Relaxed crystal structures

Sc2TaB6 (P6/mmm), relaxed in r2SCAN:
{"group": "P6/mmm", "cell": {"a": 5.385, "c": 3.422}, "sites": [["Sc", "2c", "1/3", "2/3", 0], ["Ta", "1a", 0, 0, 0], ["B", "6k", 0.3306, 0, 0.5]]}

Sc4TaRu5 (R-3m), relaxed in r2SCAN:
{"group": "R-3m", "cell": {"a": 4.497, "c": 27.593}, "sites": [["Ta", "3a", 0, 0, 0], ["Sc", "6c", 0, 0, 0.1998], ["Sc", "6c", 0, 0, 0.4008], ["Ru", "6c", 0, 0, 0.0964], ["Ru", "6c", 0, 0, 0.3027], ["Ru", "3b", 0, 0, 0.5]]}

Sc3TaRh4 (Im-3m), relaxed in r2SCAN:
{"group": "Im-3m", "cell": {"a": 6.397}, "sites": [["Ta", "2a", 0, 0, 0], ["Sc", "6b", 0, 0.5, 0.5], ["Rh", "8c", 0.25, 0.25, 0.25]]}
